Relaxed point defects in SrCaTeSe (R3m)

Each is one defect in a periodic cell, named by the atoms that it adds and removes. Nearby atoms may have rearranged, and its site needn't be the most stable one. Unless it was free, the lattice is the bulk crystal's, which may come from another functional.

Se in place of one Ca atom (Ca11Se13Sr12Te12, charge -4), relaxed in r2SCAN+rVV10:
48
Lattice="-8.8845 2.5647 -7.287 -2.2211 -8.9766 -7.287 -11.1056 1.2824 7.287" pbc="T T T"
Ca -11.081 -3.864 -10.715
Se -11.133 -6.432 -9.061
Se -6.766 -6.389 -9.071
Se -8.912 -2.667 -9.073
Se -13.206 -2.56 -9.09
Sr -17.955 -5.015 -7.622
Sr -11.04 -1.266 -7.298
Sr -8.967 -5.177 -7.212
Sr -13.325 -5.138 -7.233
Sr -4.584 -5.074 -7.215
Sr -6.684 -1.441 -7.212
Sr -15.351 -1.17 -7.219
Te -15.64 -3.836 -5.369
Te -8.852 -7.737 -5.27
Te -4.367 -7.716 -5.286
Te -11.123 -3.797 -5.269
Te -8.863 0.072 -5.287
Te -19.994 -3.852 -5.213
Te -6.702 -3.875 -5.199
Te -13.236 0.048 -5.209
Ca -15.577 -6.367 -3.484
Ca -6.64 -6.424 -3.407
Ca -17.787 -2.579 -3.425
Ca -13.396 -2.626 -3.444
Ca -4.417 -2.552 -3.441
Ca -8.881 -2.542 -3.407
Ca -15.633 1.249 -3.448
Ca -11.067 1.302 -3.402
Ca -6.663 1.306 -3.43
Se -11.072 -6.393 -2.035
Se -13.9 -4.864 -1.804
Se -8.293 -4.791 -1.794
Se -15.563 -1.292 -1.811
Se -11.102 -1.265 -1.821
Se -2.228 -1.289 -1.849
Se -6.598 -1.184 -1.804
Se -17.821 1.932 -1.807
Se -13.31 2.555 -1.82
Sr -13.12 -7.581 -0.368
Sr -11.098 -4.065 -0.333
Sr -13.337 -0.011 -0.036
Sr -4.395 0.043 -0.011
Sr -8.888 -0.001 0.054
Te -8.919 -2.652 1.921
Te -13.315 -2.611 1.975
Te -15.575 1.312 1.972
Te -11.148 1.254 1.993
Ca -11.079 -1.336 3.803

Se in place of one Ca atom (Ca11Se13Sr12Te12, charge +1, atomic moments summing to 0.6 μB), relaxed in r2SCAN+rVV10:
48
Lattice="-8.8845 2.5647 -7.287 -2.2211 -8.9766 -7.287 -11.1056 1.2824 7.287" pbc="T T T"
Ca -11.117 -3.841 -10.696
Se -11.119 -6.414 -9.011
Se -6.716 -6.403 -9.029
Se -8.909 -2.605 -9.029
Se -13.284 -2.544 -9.034
Sr -17.838 -5.098 -7.361
Sr -13.374 -5.115 -7.314
Sr -8.88 -5.12 -7.301
Sr -11.108 -1.205 -7.339
Sr -4.466 -5.128 -7.21
Sr -15.535 -1.268 -7.238
Sr -6.68 -1.297 -7.208
Te -8.841 -7.714 -5.154
Te -4.502 -7.703 -5.214
Te -20.025 -3.861 -5.237
Te -15.562 -3.861 -5.25
Te -6.701 -3.868 -5.198
Te -11.103 -3.785 -5.153
Te -13.333 0.003 -5.201
Te -8.932 -0.038 -5.214
Se -11.122 -6.413 -4.539
Ca -17.806 -2.581 -3.41
Ca -4.427 -2.548 -3.429
Ca -11.118 1.283 -3.376
Ca -6.669 1.277 -3.411
Ca -15.597 -6.312 -3.306
Ca -6.628 -6.338 -3.274
Ca -13.448 -2.595 -3.3
Ca -8.805 -2.564 -3.276
Ca -15.643 1.202 -3.301
Se -15.615 -1.315 -1.751
Se -11.126 -1.282 -1.771
Se -2.21 -1.27 -1.801
Se -13.343 2.556 -1.769
Se -13.458 -5.07 -1.733
Se -8.778 -5.062 -1.736
Se -6.63 -1.245 -1.747
Se -17.791 2.431 -1.731
Sr -13.295 -7.667 -0.058
Sr -11.119 -3.913 -0.074
Sr -13.402 -0.036 -0.077
Sr -4.381 -0.029 -0.051
Sr -8.902 -0.041 -0.026
Te -8.91 -2.563 2.037
Te -13.278 -2.516 2.049
Te -15.488 1.313 2.047
Te -11.18 1.244 2.118
Ca -11.047 -1.367 3.981

Se in place of one Ca atom (Ca11Se13Sr12Te12, charge -1, atomic moments summing to 0.6 μB), relaxed in r2SCAN+rVV10:
48
Lattice="-8.8845 2.5647 -7.287 -2.2211 -8.9766 -7.287 -11.1056 1.2824 7.287" pbc="T T T"
Ca -11.099 -3.876 -10.716
Se -11.113 -6.43 -9.1
Se -6.69 -6.435 -9.114
Se -13.31 -2.601 -9.083
Se -8.905 -2.629 -9.095
Sr -17.839 -5.161 -7.426
Sr -13.349 -5.192 -7.281
Sr -8.897 -5.203 -7.282
Sr -4.521 -5.118 -7.267
Sr -6.683 -1.366 -7.3
Sr -11.089 -1.281 -7.328
Sr -15.452 -1.242 -7.239
Te -4.357 -7.756 -5.324
Te -8.861 -7.721 -5.267
Te -19.993 -3.861 -5.314
Te -15.59 -3.87 -5.317
Te -11.119 -3.876 -5.275
Te -8.887 -0.014 -5.28
Te -6.704 -3.881 -5.231
Te -13.286 -0.015 -5.238
Ca -15.582 -6.465 -3.505
Ca -6.58 -6.536 -3.524
Ca -17.778 -2.601 -3.437
Ca -13.348 -2.606 -3.415
Ca -8.931 -2.574 -3.397
Ca -4.475 -2.576 -3.417
Ca -15.582 1.295 -3.432
Ca -11.083 1.26 -3.42
Ca -6.679 1.266 -3.438
Se -10.933 -5.347 -2.483
Se -13.607 -5.099 -1.804
Se -8.521 -5.126 -1.822
Se -15.556 -1.32 -1.816
Se -11.106 -1.269 -1.789
Se -6.676 -1.285 -1.8
Se -2.236 -1.315 -1.821
Se -17.772 2.347 -1.763
Se -13.318 2.526 -1.825
Sr -11.153 -3.794 0.031
Sr -13.337 -0.004 -0.007
Sr -4.44 -0.006 -0.015
Sr -8.883 0.028 0.052
Te -13.371 -2.577 2.045
Te -8.877 -2.6 2.008
Te -15.598 1.264 1.992
Te -11.116 1.266 2.016
Ca -11.076 -1.264 3.845
Sr -11.027 1.264 7.124

Se in place of one Ca atom (Ca11Se13Sr12Te12, charge -3, atomic moments summing to 0.6 μB), relaxed in r2SCAN+rVV10:
48
Lattice="-8.8845 2.5647 -7.287 -2.2211 -8.9766 -7.287 -11.1056 1.2824 7.287" pbc="T T T"
Ca -11.1 -3.865 -10.711
Se -11.138 -6.434 -9.071
Se -6.751 -6.398 -9.088
Se -8.914 -2.651 -9.088
Se -13.256 -2.566 -9.097
Sr -17.909 -5.076 -7.523
Sr -11.065 -1.27 -7.306
Sr -8.962 -5.177 -7.227
Sr -13.323 -5.138 -7.237
Sr -4.576 -5.09 -7.238
Sr -6.693 -1.423 -7.239
Sr -15.383 -1.19 -7.217
Te -8.852 -7.737 -5.286
Te -4.368 -7.726 -5.296
Te -15.626 -3.849 -5.344
Te -11.124 -3.802 -5.286
Te -8.873 0.075 -5.301
Te -20 -3.854 -5.229
Te -6.703 -3.876 -5.208
Te -13.263 0.037 -5.212
Ca -15.576 -6.391 -3.478
Ca -6.648 -6.454 -3.439
Ca -17.79 -2.581 -3.429
Ca -13.373 -2.633 -3.448
Ca -4.429 -2.56 -3.433
Ca -8.91 -2.534 -3.44
Ca -15.629 1.273 -3.449
Ca -11.081 1.293 -3.41
Ca -6.673 1.292 -3.426
Se -10.797 -6.235 -2.14
Se -13.795 -4.946 -1.786
Se -8.395 -4.849 -1.779
Se -15.568 -1.296 -1.818
Se -11.108 -1.279 -1.815
Se -2.217 -1.282 -1.835
Se -6.627 -1.224 -1.81
Se -17.842 2.065 -1.786
Se -13.323 2.556 -1.815
Sr -13.107 -7.57 -0.326
Sr -11.128 -3.998 -0.235
Sr -13.338 -0.009 -0.029
Sr -8.887 0.003 0.05
Sr -4.408 0.027 -0.019
Te -8.923 -2.637 1.942
Te -13.334 -2.606 1.984
Te -15.584 1.292 1.982
Te -11.138 1.26 2.001
Ca -11.099 -1.322 3.809

Te in place of one Sr atom (Ca12Se12Sr11Te13, charge +2), relaxed in r2SCAN+rVV10:
48
Lattice="-8.8845 2.5647 -7.287 -2.2211 -8.9766 -7.287 -11.1056 1.2824 7.287" pbc="T T T"
Te -11.123 -6.416 -14.411
Ca -11.112 -3.821 -10.662
Se -11.121 -6.415 -9.1
Se -6.685 -6.388 -9.1
Se -13.353 -2.58 -9.106
Se -8.88 -2.588 -9.098
Sr -17.745 -5.151 -7.294
Sr -13.333 -5.133 -7.273
Sr -8.91 -5.137 -7.295
Sr -15.563 -1.284 -7.264
Sr -11.129 -1.309 -7.333
Te -4.308 -7.786 -5.408
Te -20.15 -3.933 -5.401
Te -8.904 0.168 -5.406
Te -6.691 -3.859 -5.262
Te -13.307 0.019 -5.282
Te -8.863 -7.699 -5.238
Te -15.575 -3.85 -5.224
Te -11.107 -3.82 -5.23
Ca -15.54 -6.42 -3.404
Ca -11.122 -6.422 -3.395
Ca -6.745 -6.371 -3.353
Ca -8.893 -2.648 -3.354
Ca -4.501 -2.593 -3.444
Ca -17.715 -2.526 -3.353
Ca -13.332 -2.519 -3.44
Ca -15.522 1.268 -3.437
Ca -11.136 1.271 -3.372
Ca -6.652 1.271 -3.377
Se -8.903 -5.135 -1.76
Se -15.528 -1.266 -1.783
Se -11.092 -1.281 -1.821
Se -6.695 -1.289 -1.82
Se -13.321 2.582 -1.819
Se -13.324 -5.26 -1.687
Se -2.098 -1.205 -1.675
Se -17.879 2.635 -1.689
Sr -15.553 -3.823 -0.026
Sr -11.115 -3.808 -0.005
Sr -17.758 -0.008 -0.027
Sr -13.31 0.015 0.016
Sr -8.892 0.004 0.012
Sr -4.483 0.001 -0.047
Te -11.097 1.29 2.045
Te -13.346 -2.558 2.054
Te -8.905 -2.578 2.062
Te -15.56 1.27 2.053
Ca -11.11 -1.265 3.888

Te in place of one Sr atom (Ca12Se12Sr11Te13, charge -2), relaxed in r2SCAN+rVV10:
48
Lattice="-8.8845 2.5647 -7.287 -2.2211 -8.9766 -7.287 -11.1056 1.2824 7.287" pbc="T T T"
Ca -11 -3.788 -10.638
Se -6.689 -6.397 -9.062
Se -11.069 -6.402 -9.022
Se -13.29 -2.536 -9.038
Se -8.816 -2.517 -9.041
Sr -17.855 -5.137 -7.253
Sr -13.301 -5.101 -7.278
Sr -8.889 -5.094 -7.294
Sr -15.488 -1.315 -7.274
Sr -10.994 -1.028 -7.281
Te -6.667 -3.907 -5.31
Te -11.083 -3.779 -5.301
Te -8.918 -7.646 -5.211
Te -15.54 -3.882 -5.244
Te -20 -3.833 -5.214
Te -13.316 0.053 -5.238
Te -8.801 -0.071 -5.089
Te -4.406 -7.597 -4.961
Ca -4.564 -2.652 -3.509
Ca -17.753 -2.587 -3.408
Ca -8.878 -2.593 -3.392
Ca -13.308 -2.501 -3.444
Ca -15.526 1.283 -3.374
Ca -11.044 1.267 -3.378
Ca -6.653 1.318 -3.428
Ca -15.442 -6.454 -3.252
Ca -11.148 -6.392 -3.346
Ca -6.704 -6.4 -3.346
Se -2.213 -1.6 -2.359
Se -13.223 -4.905 -1.933
Se -17.664 2.524 -1.853
Se -8.867 -5.131 -1.754
Se -15.544 -1.304 -1.753
Se -6.646 -1.319 -1.764
Se -11.086 -1.265 -1.746
Se -13.315 2.567 -1.738
Te -1.495 -0.112 -0.206
Sr -15.452 -4.034 -0.021
Sr -11.124 -3.904 0.007
Sr -13.328 -0.01 0.021
Sr -8.865 -0.002 -0.002
Sr -17.758 0.087 0.035
Sr -4.556 0.059 0.045
Te -13.308 -2.591 1.997
Te -8.808 -2.599 1.981
Te -11.066 1.297 2.013
Te -15.511 1.3 2.066
Ca -10.911 -1.308 3.818

Te in place of one Sr atom (Ca12Se12Sr11Te13, charge -4), loosely relaxed in r2SCAN+rVV10:
48
Lattice="-8.8845 2.5647 -7.287 -2.2211 -8.9766 -7.287 -11.1056 1.2824 7.287" pbc="T T T"
Ca -11.114 -3.836 -10.694
Se -8.854 -2.529 -9.054
Se -11.096 -6.404 -9.029
Se -6.621 -6.406 -9.048
Se -13.377 -2.607 -9.045
Sr -17.893 -5.146 -7.251
Sr -13.337 -5.111 -7.26
Sr -8.903 -5.136 -7.322
Sr -15.562 -1.293 -7.281
Sr -10.981 -1.155 -7.334
Te -6.761 -3.896 -5.352
Te -13.222 0.054 -5.38
Te -8.878 -7.69 -5.295
Te -15.567 -3.87 -5.261
Te -11.099 -3.844 -5.29
Te -4.465 -7.667 -5.116
Te -19.952 -3.823 -5.082
Te -8.874 -0.039 -5.1
Ca -15.354 1.177 -3.555
Ca -4.685 -2.7 -3.549
Ca -13.322 -2.359 -3.545
Ca -6.703 -6.454 -3.39
Ca -8.948 -2.58 -3.383
Ca -17.726 -2.544 -3.38
Ca -11.048 1.318 -3.386
Ca -6.659 1.273 -3.406
Ca -15.302 -6.561 -3.081
Ca -11.354 -6.564 -3.063
Se -13.293 -4.557 -1.994
Se -2.77 -1.589 -2.026
Se -17.227 2.308 -2.008
Se -8.916 -5.146 -1.758
Se -15.546 -1.281 -1.768
Se -6.73 -1.306 -1.754
Se -11.111 -1.231 -1.743
Se -13.276 2.541 -1.748
Sr -15.443 -3.945 0.003
Sr -11.185 -3.947 0.038
Sr -13.361 -0.013 0.024
Sr -8.879 -0.016 0.026
Sr -4.29 0.039 -0.041
Sr -17.813 0.165 -0.002
Te -8.911 -2.569 2.03
Te -11.109 1.282 1.998
Te -13.31 -2.551 2.071
Te -15.533 1.295 2.07
Ca -11.101 -1.01 4.183
Te -11.132 1.237 6.385

Te in place of one Sr atom (Ca12Se12Sr11Te13, charge -1, atomic moments summing to 0.6 μB), loosely relaxed in r2SCAN+rVV10:
48
Lattice="-8.8845 2.5647 -7.287 -2.2211 -8.9766 -7.287 -11.1056 1.2824 7.287" pbc="T T T"
Ca -10.971 -3.78 -10.635
Se -11.071 -6.401 -9.053
Se -13.307 -2.542 -9.064
Se -6.609 -6.426 -9.045
Se -8.825 -2.513 -9.037
Sr -17.861 -5.137 -7.264
Sr -13.305 -5.106 -7.302
Sr -8.869 -5.116 -7.302
Sr -15.52 -1.29 -7.286
Sr -11.058 -1.156 -7.281
Te -8.884 -7.672 -5.258
Te -15.54 -3.855 -5.282
Te -6.678 -3.872 -5.291
Te -11.084 -3.819 -5.289
Te -19.997 -3.847 -5.204
Te -13.324 0.022 -5.237
Te -8.814 -0.021 -5.142
Te -4.399 -7.549 -4.993
Ca -4.532 -2.628 -3.488
Ca -15.454 -6.385 -3.393
Ca -11.152 -6.423 -3.357
Ca -17.749 -2.575 -3.424
Ca -8.905 -2.604 -3.386
Ca -13.314 -2.548 -3.431
Ca -15.542 1.291 -3.401
Ca -11.09 1.277 -3.369
Ca -6.612 1.328 -3.406
Ca -6.752 -6.395 -3.344
Se -2.235 -1.438 -2.215
Se -13.298 -4.997 -1.889
Se -17.681 2.529 -1.857
Se -8.895 -5.126 -1.764
Se -15.538 -1.288 -1.773
Se -11.091 -1.279 -1.768
Se -6.65 -1.296 -1.791
Se -13.324 2.575 -1.757
Sr -15.461 -3.896 -0.019
Sr -11.149 -3.916 0.013
Sr -13.318 0.001 0.004
Sr -8.862 -0.004 -0.016
Sr -4.456 0.001 0.014
Sr -17.741 0.081 -0.005
Te -1.273 -0.318 0.116
Te -13.3 -2.557 2.031
Te -8.846 -2.583 1.987
Te -11.065 1.3 1.991
Te -15.516 1.289 2.052
Ca -10.962 -1.269 3.836

Te in place of one Sr atom (Ca12Se12Sr11Te13, charge -3, atomic moments summing to 0.6 μB), relaxed in r2SCAN+rVV10:
48
Lattice="-8.8845 2.5647 -7.287 -2.2211 -8.9766 -7.287 -11.1056 1.2824 7.287" pbc="T T T"
Ca -11.113 -3.859 -10.731
Se -13.334 -2.569 -9.067
Se -8.874 -2.557 -9.102
Se -11.096 -6.389 -9.036
Se -6.636 -6.395 -9.041
Sr -13.305 -5.082 -7.268
Sr -8.911 -5.095 -7.323
Sr -15.511 -1.296 -7.267
Sr -10.92 -1.026 -7.349
Sr -17.751 -5.103 -7.221
Te -6.763 -3.83 -5.352
Te -8.916 -7.643 -5.271
Te -11.1 -3.804 -5.272
Te -13.222 -0.006 -5.304
Te -4.444 -7.68 -5.225
Te -19.979 -3.853 -5.194
Te -15.517 -3.866 -5.205
Te -8.876 -0.085 -4.976
Ca -4.678 -2.658 -3.528
Ca -15.357 1.213 -3.506
Ca -6.653 -6.419 -3.427
Ca -17.758 -2.568 -3.396
Ca -13.311 -2.494 -3.412
Ca -11.06 1.329 -3.389
Ca -6.649 1.286 -3.398
Ca -11.203 -6.455 -3.266
Ca -8.932 -2.606 -3.331
Ca -15.376 -6.549 -3.164
Se -2.861 -1.382 -1.974
Se -17.197 2.542 -1.994
Se -13.298 -4.855 -1.847
Se -15.569 -1.254 -1.766
Se -13.241 2.575 -1.758
Se -8.878 -5.132 -1.745
Se -11.142 -1.264 -1.709
Se -6.744 -1.308 -1.717
Sr -15.513 -3.863 0.015
Sr -13.37 0.02 0.02
Sr -8.898 0 0.011
Sr -4.457 0.053 0.043
Sr -17.906 0.303 -0.04
Sr -11.149 -3.897 0.056
Te -8.859 -2.565 2.033
Te -15.559 1.306 2.038
Te -11.107 1.298 2.016
Te -13.338 -2.535 2.063
Ca -11.068 -1.206 3.928
Te -11.187 0.539 6.403

Te in place of one Ca atom (Ca11Se12Sr12Te13, charge -4), loosely relaxed in r2SCAN+rVV10:
48
Lattice="-8.8845 2.5647 -7.287 -2.2211 -8.9766 -7.287 -11.1056 1.2824 7.287" pbc="T T T"
Ca -11.088 -3.85 -10.717
Se -11.13 -6.428 -9.084
Se -6.749 -6.385 -9.09
Se -8.902 -2.659 -9.091
Se -13.216 -2.545 -9.097
Sr -17.936 -5.027 -7.569
Sr -13.332 -5.127 -7.265
Sr -11.035 -1.246 -7.322
Sr -8.963 -5.176 -7.249
Sr -4.617 -5.052 -7.166
Sr -6.681 -1.482 -7.163
Sr -15.312 -1.15 -7.156
Te -8.828 -7.758 -5.363
Te -11.129 -3.767 -5.356
Te -4.387 -7.708 -5.263
Te -15.615 -3.844 -5.343
Te -8.868 0.053 -5.264
Te -19.999 -3.851 -5.233
Te -6.743 -3.901 -5.151
Te -13.217 0.061 -5.176
Ca -15.528 -6.375 -3.475
Ca -6.719 -6.445 -3.39
Ca -13.359 -2.659 -3.429
Ca -17.779 -2.573 -3.427
Ca -8.932 -2.598 -3.39
Ca -4.43 -2.561 -3.435
Ca -15.647 1.303 -3.428
Ca -11.06 1.307 -3.397
Ca -6.654 1.296 -3.432
Te -11.058 -6.39 -2.391
Se -2.212 -1.278 -1.856
Se -15.571 -1.299 -1.816
Se -11.113 -1.288 -1.82
Se -6.59 -1.199 -1.811
Se -13.334 2.557 -1.817
Se -13.912 -4.857 -1.714
Se -8.268 -4.775 -1.68
Se -17.827 1.914 -1.709
Sr -13.141 -7.592 -0.329
Sr -11.098 -4.047 -0.285
Sr -13.36 -0.023 -0.059
Sr -8.884 -0.01 0.019
Sr -4.373 0.04 -0.033
Te -8.912 -2.627 1.944
Te -11.169 1.24 1.91
Te -13.309 -2.593 1.99
Te -15.559 1.306 1.987
Ca -11.062 -1.287 3.813

Te in place of one Ca atom (Ca11Se12Sr12Te13, charge -3, atomic moments summing to 0.6 μB), relaxed in r2SCAN+rVV10:
48
Lattice="-8.8845 2.5647 -7.287 -2.2211 -8.9766 -7.287 -11.1056 1.2824 7.287" pbc="T T T"
Ca -11.106 -3.861 -10.712
Se -11.136 -6.432 -9.079
Se -6.748 -6.394 -9.1
Se -8.912 -2.653 -9.099
Se -13.254 -2.558 -9.097
Sr -17.887 -5.082 -7.477
Sr -13.326 -5.134 -7.251
Sr -11.059 -1.247 -7.328
Sr -8.961 -5.175 -7.25
Sr -4.597 -5.08 -7.217
Sr -6.697 -1.449 -7.214
Sr -15.339 -1.162 -7.168
Te -8.817 -7.766 -5.359
Te -4.386 -7.717 -5.282
Te -15.611 -3.846 -5.33
Te -11.13 -3.759 -5.348
Te -8.875 0.063 -5.286
Te -20.001 -3.854 -5.238
Te -6.726 -3.89 -5.189
Te -13.239 0.051 -5.184
Ca -15.571 -6.39 -3.478
Ca -6.69 -6.456 -3.419
Ca -17.784 -2.575 -3.426
Ca -13.359 -2.646 -3.434
Ca -8.927 -2.556 -3.425
Ca -4.442 -2.569 -3.431
Ca -15.64 1.299 -3.434
Ca -11.072 1.301 -3.401
Ca -6.671 1.287 -3.426
Te -10.798 -6.267 -2.405
Se -2.214 -1.281 -1.852
Se -15.567 -1.293 -1.811
Se -11.114 -1.291 -1.811
Se -6.617 -1.224 -1.813
Se -13.337 2.559 -1.809
Se -13.827 -4.951 -1.745
Se -8.337 -4.803 -1.703
Se -17.872 2.033 -1.74
Sr -13.151 -7.594 -0.284
Sr -11.12 -3.988 -0.205
Sr -13.341 -0.012 -0.032
Sr -8.887 -0.003 0.033
Sr -4.384 0.02 -0.043
Te -13.336 -2.604 1.986
Te -8.918 -2.626 1.956
Te -15.581 1.286 1.986
Te -11.144 1.255 1.984
Ca -11.1 -1.32 3.809

Sr in place of one Se atom (Ca12Se11Sr13Te12, charge +2), loosely relaxed in r2SCAN+rVV10:
48
Lattice="-8.8845 2.5647 -7.287 -2.2211 -8.9766 -7.287 -11.1056 1.2824 7.287" pbc="T T T"
Ca -11.077 -3.23 -10.748
Sr -11.124 -6.42 -10.29
Se -6.605 -6.432 -9.002
Se -13.321 -2.531 -9.048
Se -8.876 -2.502 -9.005
Sr -17.806 -5.119 -7.275
Sr -13.382 -5.071 -7.195
Sr -8.83 -5.094 -7.176
Sr -11.104 -1.265 -7.223
Te -13.544 -0.122 -5.36
Te -8.867 -7.7 -5.221
Te -15.625 -3.862 -5.221
Te -11.108 -3.823 -5.22
Te -6.62 -3.818 -5.205
Te -4.376 -7.711 -5.093
Te -20.055 -3.878 -5.071
Te -8.87 0.073 -5.095
Ca -11.636 0.982 -3.532
Ca -6.116 1.005 -3.462
Ca -15.464 -6.419 -3.384
Ca -11.113 -6.415 -3.414
Ca -6.69 -6.392 -3.379
Ca -13.386 -2.642 -3.391
Ca -8.885 -2.59 -3.383
Ca -4.421 -2.548 -3.36
Ca -15.646 1.276 -3.392
Ca -17.759 -2.558 -3.322
Se -8.944 -5.158 -1.786
Se -15.545 -1.276 -1.763
Se -11.09 -1.325 -1.816
Se -6.636 -1.288 -1.761
Se -13.362 2.605 -1.815
Se -13.327 -5.142 -1.742
Se -2.217 -1.276 -1.742
Se -17.782 2.574 -1.74
Sr -6.779 -3.912 -0.065
Sr -13.226 0.058 -0.129
Sr -13.326 -7.69 -0.001
Sr -11.122 -3.878 0.01
Sr -15.519 -3.825 0.033
Sr -17.74 0.017 0.033
Sr -8.864 -0.072 0.093
Sr -4.429 -0.002 0.065
Te -13.299 -2.357 1.925
Te -15.35 1.206 1.92
Te -11.078 1.299 2.03
Te -8.94 -2.621 2.067
Ca -11.075 -1.203 3.905

Sr in place of one Se atom (Ca12Se11Sr13Te12, charge +4), loosely relaxed in r2SCAN+rVV10:
48
Lattice="-8.8845 2.5647 -7.287 -2.2211 -8.9766 -7.287 -11.1056 1.2824 7.287" pbc="T T T"
Ca -11.07 -3.166 -10.812
Sr -11.132 -6.425 -10.353
Se -6.689 -6.436 -8.971
Se -13.284 -2.587 -9.047
Se -8.922 -2.568 -8.971
Sr -17.806 -5.137 -7.296
Sr -11.115 -1.259 -7.224
Sr -13.552 -4.971 -7.084
Sr -8.674 -5.003 -7.034
Te -13.596 -0.152 -5.402
Te -8.893 -7.694 -5.276
Te -11.114 -3.849 -5.277
Te -15.713 -3.835 -5.167
Te -6.546 -3.776 -5.141
Te -8.866 0.101 -5.05
Te -4.347 -7.724 -5.044
Te -20.081 -3.895 -5.007
Ca -11.687 0.95 -3.621
Ca -6.058 0.981 -3.527
Ca -15.453 -6.425 -3.39
Ca -11.117 -6.416 -3.423
Ca -6.695 -6.39 -3.381
Ca -13.404 -2.642 -3.401
Ca -8.884 -2.598 -3.385
Ca -15.655 1.26 -3.397
Ca -4.37 -2.521 -3.343
Ca -17.789 -2.571 -3.245
Se -8.962 -5.17 -1.799
Se -13.331 -5.139 -1.752
Se -15.54 -1.276 -1.762
Se -11.036 -1.256 -1.836
Se -6.664 -1.227 -1.762
Se -17.785 2.572 -1.751
Se -13.273 2.616 -1.834
Se -2.201 -1.268 -1.74
Sr -13.213 0.067 -0.174
Sr -6.806 -3.928 -0.095
Sr -13.323 -7.686 -0.026
Sr -11.134 -3.87 -0.009
Sr -15.507 -3.819 0.026
Sr -17.726 0.026 0.024
Sr -4.427 -0.013 0.065
Sr -8.863 -0.269 0.204
Te -13.282 -2.312 1.89
Te -15.309 1.199 1.891
Te -11.036 1.323 1.947
Te -8.956 -2.71 2.118
Ca -11.073 -1.191 3.896

Sr in place of one Se atom (Ca12Se11Sr13Te12, charge +3, atomic moments summing to 0.2 μB), loosely relaxed in r2SCAN+rVV10:
48
Lattice="-8.8845 2.5647 -7.287 -2.2211 -8.9766 -7.287 -11.1056 1.2824 7.287" pbc="T T T"
Ca -11.073 -3.192 -10.771
Sr -11.128 -6.42 -10.378
Se -6.643 -6.435 -8.989
Se -13.304 -2.56 -9.045
Se -8.896 -2.531 -8.991
Sr -17.798 -5.132 -7.284
Sr -13.414 -5.051 -7.152
Sr -11.112 -1.263 -7.219
Sr -8.803 -5.078 -7.133
Te -13.569 -0.14 -5.379
Te -8.87 -7.699 -5.229
Te -15.648 -3.856 -5.207
Te -11.111 -3.826 -5.228
Te -6.605 -3.812 -5.187
Te -4.37 -7.713 -5.071
Te -8.868 0.08 -5.072
Te -20.06 -3.884 -5.038
Ca -11.668 0.961 -3.572
Ca -6.083 0.99 -3.486
Ca -15.458 -6.42 -3.385
Ca -11.117 -6.416 -3.415
Ca -6.695 -6.388 -3.376
Ca -13.394 -2.644 -3.395
Ca -8.884 -2.599 -3.38
Ca -4.408 -2.54 -3.357
Ca -15.651 1.27 -3.394
Ca -17.761 -2.558 -3.296
Se -8.954 -5.165 -1.785
Se -15.539 -1.274 -1.763
Se -11.063 -1.283 -1.821
Se -6.652 -1.259 -1.76
Se -13.309 2.607 -1.82
Se -13.329 -5.137 -1.739
Se -2.214 -1.274 -1.738
Se -17.78 2.571 -1.738
Sr -6.793 -3.918 -0.073
Sr -13.222 0.063 -0.14
Sr -13.323 -7.688 -0.019
Sr -11.126 -3.866 0.004
Sr -15.52 -3.818 0.029
Sr -17.733 0.015 0.03
Sr -8.861 -0.111 0.135
Sr -4.432 -0.011 0.068
Te -13.295 -2.336 1.909
Te -15.335 1.203 1.909
Te -11.069 1.303 2.009
Te -8.946 -2.644 2.08
Ca -11.071 -1.198 3.904

Sr in place of one Se atom (Ca12Se11Sr13Te12, charge +1, atomic moments summing to 0.3 μB), relaxed in r2SCAN+rVV10:
48
Lattice="-8.8845 2.5647 -7.287 -2.2211 -8.9766 -7.287 -11.1056 1.2824 7.287" pbc="T T T"
Ca -11.083 -3.239 -10.653
Sr -11.125 -6.422 -10.339
Se -13.381 -2.469 -9.051
Se -6.525 -6.413 -9.018
Se -8.82 -2.442 -9.02
Sr -17.807 -5.12 -7.251
Sr -13.349 -5.075 -7.287
Sr -8.895 -5.132 -7.314
Sr -8.896 2.561 -7.262
Sr -4.411 -5.108 -7.236
Sr -11.104 -1.277 -7.226
Sr -6.633 -1.262 -7.237
Te -6.671 -3.85 -5.253
Te -13.523 -0.11 -5.341
Te -8.884 -7.686 -5.237
Te -15.587 -3.875 -5.236
Te -11.103 -3.844 -5.236
Te -4.392 -7.711 -5.084
Te -20.04 -3.87 -5.059
Te -8.879 0.053 -5.086
Ca -11.629 0.984 -3.455
Ca -15.455 -6.421 -3.389
Ca -11.108 -6.411 -3.413
Ca -6.704 -6.385 -3.387
Ca -13.369 -2.651 -3.398
Ca -8.884 -2.608 -3.388
Ca -4.453 -2.567 -3.39
Ca -6.127 1.004 -3.365
Ca -15.645 1.294 -3.397
Ca -17.728 -2.538 -3.346
Se -8.945 -5.16 -1.771
Se -11.121 -1.379 -1.803
Se -6.612 -1.37 -1.763
Se -15.528 -1.268 -1.762
Se -13.423 2.606 -1.805
Se -13.316 -5.153 -1.731
Se -2.22 -1.278 -1.744
Se -17.788 2.591 -1.731
Sr -13.224 0.064 -0.093
Sr -11.12 -3.878 0.036
Sr -6.776 -3.908 -0.028
Sr -8.851 -0.043 0.002
Sr -4.438 0.004 0.063
Te -13.302 -2.371 1.95
Te -15.372 1.214 1.95
Te -11.058 1.312 2.022
Te -8.93 -2.58 2.052
Ca -11.07 -1.193 3.899
